Relaxed structures: P4/nmm ZrSiS(001) on R3m GeTe(11-20)

6 cells of ZrSiS(001) on 3 of GeTe(11-20), with [100] along [1-100]; the film is strained by +2.1% and +1.1% in the plane and −0.9% along its normal. The learned potential PET-MAD placed the film on the substrate, for up to three pairs of terminations. DFT then relaxed up to 6 Å on each side of the interface, with the rest of the substrate held and the rest of the film rigid, and the same atoms of each slab alone.

The interface (33 Ge, 24 S, 24 Si, 33 Te and 24 Zr atoms), relaxed in r2SCAN+rVV10:
138
Lattice="-4.0385 6.0019 0 -8.92 -6.0019 0 0 0 51.2" pbc="T T F"
Te -9.135 -3.241 6.616
Te -8.854 2.761 6.616
Te -4.534 2.761 6.616
Ge -8.939 0.068 6.885
Ge -4.619 0.068 6.885
Ge -0.3 0.068 6.885
Ge -6.84 -3.065 8.496
Ge -6.559 2.937 8.496
Ge -2.24 2.937 8.496
Te -11.156 -0.219 8.689
Te -6.836 -0.219 8.689
Te -2.517 -0.219 8.689
Te -9.098 -3.207 10.882
Te -4.778 -3.207 10.882
Te -4.497 2.795 10.882
Ge -8.726 0.078 10.961
Ge -4.406 0.078 10.961
Ge -0.087 0.078 10.961
Ge -6.639 -3.014 12.946
Te -11.106 -0.207 12.946
Te -6.787 -0.207 12.946
Te -2.467 -0.207 12.946
Ge -6.358 2.988 12.946
Ge -2.038 2.988 12.946
Te -9.087 -3.208 15.034
Te -4.768 -3.208 15.034
Ge -8.658 -0.013 15.034
Ge -4.338 -0.013 15.034
Ge -0.019 -0.013 15.034
Te -4.487 2.794 15.034
Ge -6.639 -3.014 17.123
Te -11.106 -0.207 17.123
Te -6.787 -0.207 17.123
Te -2.467 -0.207 17.123
Ge -6.358 2.988 17.123
Ge -2.038 2.988 17.123
Te -9.087 -3.208 19.211
Te -4.768 -3.208 19.211
Ge -8.658 -0.013 19.211
Ge -4.338 -0.013 19.211
Ge -0.019 -0.013 19.211
Te -4.487 2.794 19.211
Ge -6.639 -3.014 21.299
Te -11.106 -0.207 21.299
Te -6.787 -0.207 21.299
Te -2.467 -0.207 21.299
Ge -6.358 2.988 21.299
Ge -2.038 2.988 21.299
Ge -8.739 0.068 23.278
Ge -4.411 0.093 23.276
Ge -0.095 0.086 23.271
Te -4.483 2.804 23.338
Te -9.094 -3.2 23.361
Te -4.793 -3.212 23.362
Te -11.197 -0.179 25.486
Te -6.828 -0.213 25.517
Ge -6.802 -3.071 25.638
Te -2.574 -0.177 25.559
Ge -6.575 2.966 25.585
Ge -2.249 2.987 25.66
Ge -8.956 0.063 27.305
Ge -0.319 0.137 27.391
Ge -4.649 0.171 27.394
Te -4.574 2.861 27.449
Te -8.779 2.737 27.479
Te -9.15 -3.19 27.578
S -6.742 -3.619 30.45
S -8.737 -0.583 30.428
S -0.798 0.367 30.437
S -2.798 3.41 30.449
S -3.738 -1.579 30.457
S -5.797 1.36 30.457
Zr -9.227 -3.104 31.338
Zr -6.251 -1.111 31.382
Zr -11.245 -0.107 31.378
Zr -3.283 0.897 31.385
Zr -8.274 1.906 31.368
Zr -5.298 3.884 31.369
Si -8.218 -4.607 33.527
Si -5.244 -2.607 33.535
Si -7.744 -2.109 33.525
Si -10.234 -1.607 33.527
Si -2.268 -0.605 33.534
Si -4.766 -0.105 33.536
Si -7.265 0.394 33.533
Si -9.758 0.898 33.529
Si -1.788 1.9 33.525
Si -4.288 2.394 33.536
Si -6.786 2.896 33.53
Si -3.812 4.895 33.531
Zr -6.73 -3.607 35.712
Zr -3.756 -1.606 35.712
Zr -8.749 -0.606 35.712
Zr -0.783 0.395 35.712
Zr -5.776 1.395 35.712
Zr -2.802 3.396 35.712
S -9.227 -3.107 36.575
S -6.253 -1.106 36.575
S -11.246 -0.106 36.575
S -3.28 0.895 36.575
S -8.273 1.895 36.575
S -5.299 3.896 36.575
S -6.729 -3.609 38.54
S -3.756 -1.608 38.54
S -8.748 -0.608 38.54
S -0.782 0.393 38.54
S -5.775 1.393 38.54
S -2.801 3.394 38.54
Zr -9.225 -3.11 39.403
Zr -6.251 -1.109 39.403
Zr -11.244 -0.109 39.403
Zr -3.278 0.892 39.403
Zr -8.27 1.892 39.403
Zr -5.297 3.893 39.403
Si -8.218 -4.611 41.549
Si -5.245 -2.61 41.549
Si -10.237 -1.61 41.549
Si -2.271 -0.61 41.549
Si -7.264 0.391 41.549
Si -4.291 2.391 41.549
Si -7.739 -2.108 41.553
Si -4.766 -0.107 41.553
Si -9.759 0.893 41.553
Si -1.793 1.894 41.553
Si -6.785 2.894 41.553
Si -3.812 4.895 41.553
Zr -6.73 -3.608 43.701
Zr -3.757 -1.607 43.701
Zr -8.75 -0.607 43.701
Zr -0.784 0.394 43.701
Zr -5.776 1.394 43.701
Zr -2.803 3.395 43.701
S -9.228 -3.108 44.626
S -6.255 -1.107 44.626
S -11.247 -0.107 44.626
S -3.281 0.894 44.626
S -8.274 1.894 44.626
S -5.301 3.895 44.626

The strained slab of P4/nmm ZrSiS(001) alone (24 S, 24 Si and 24 Zr atoms), relaxed in r2SCAN+rVV10:
72
Lattice="-4.0385 6.0019 0 -8.92 -6.0019 0 0 0 28" pbc="T T F"
S -6.717 -3.599 6.878
S -3.744 -1.599 6.878
S -8.736 -0.598 6.878
S -0.77 0.402 6.878
S -5.763 1.402 6.878
S -2.79 3.403 6.878
Zr -9.213 -3.099 7.818
Zr -6.24 -1.099 7.818
Zr -11.232 -0.098 7.818
Zr -3.266 0.902 7.818
Zr -8.259 1.902 7.818
Zr -5.286 3.903 7.818
Si -8.203 -4.6 9.98
Si -5.23 -2.599 9.98
Si -7.726 -2.099 9.977
Si -10.223 -1.599 9.98
Si -2.257 -0.599 9.98
Si -4.753 -0.099 9.977
Si -7.249 0.401 9.98
Si -9.745 0.902 9.977
Si -1.78 1.902 9.977
Si -4.276 2.402 9.98
Si -6.772 2.902 9.977
Si -3.799 4.903 9.977
Zr -6.717 -3.6 12.161
Zr -3.743 -1.599 12.161
Zr -8.736 -0.599 12.161
Zr -0.77 0.401 12.161
Zr -5.763 1.402 12.161
Zr -2.789 3.402 12.161
S -9.214 -3.1 13.024
S -6.24 -1.099 13.024
S -11.233 -0.099 13.024
S -3.267 0.901 13.024
S -8.26 1.902 13.024
S -5.286 3.902 13.024
S -6.716 -3.602 14.989
S -3.743 -1.601 14.989
S -8.735 -0.601 14.989
S -0.769 0.399 14.989
S -5.762 1.399 14.989
S -2.788 3.4 14.989
Zr -9.211 -3.103 15.852
Zr -6.238 -1.102 15.852
Zr -11.231 -0.102 15.852
Zr -3.265 0.898 15.852
Zr -8.257 1.899 15.852
Zr -5.284 3.899 15.852
Si -8.205 -4.604 17.999
Si -5.231 -2.604 17.999
Si -7.726 -2.101 18.003
Si -10.224 -1.603 17.999
Si -2.258 -0.603 17.999
Si -4.753 -0.1 18.003
Si -7.251 0.397 17.999
Si -9.746 0.9 18.003
Si -1.78 1.9 18.003
Si -4.277 2.398 17.999
Si -6.772 2.901 18.003
Si -3.799 4.901 18.003
Zr -6.717 -3.601 20.15
Zr -3.744 -1.6 20.15
Zr -8.736 -0.6 20.15
Zr -0.771 0.4 20.15
Zr -5.763 1.401 20.15
Zr -2.79 3.401 20.15
S -9.215 -3.101 21.076
S -6.242 -1.1 21.076
S -11.234 -0.1 21.076
S -3.268 0.9 21.076
S -8.261 1.901 21.076
S -5.287 3.901 21.076
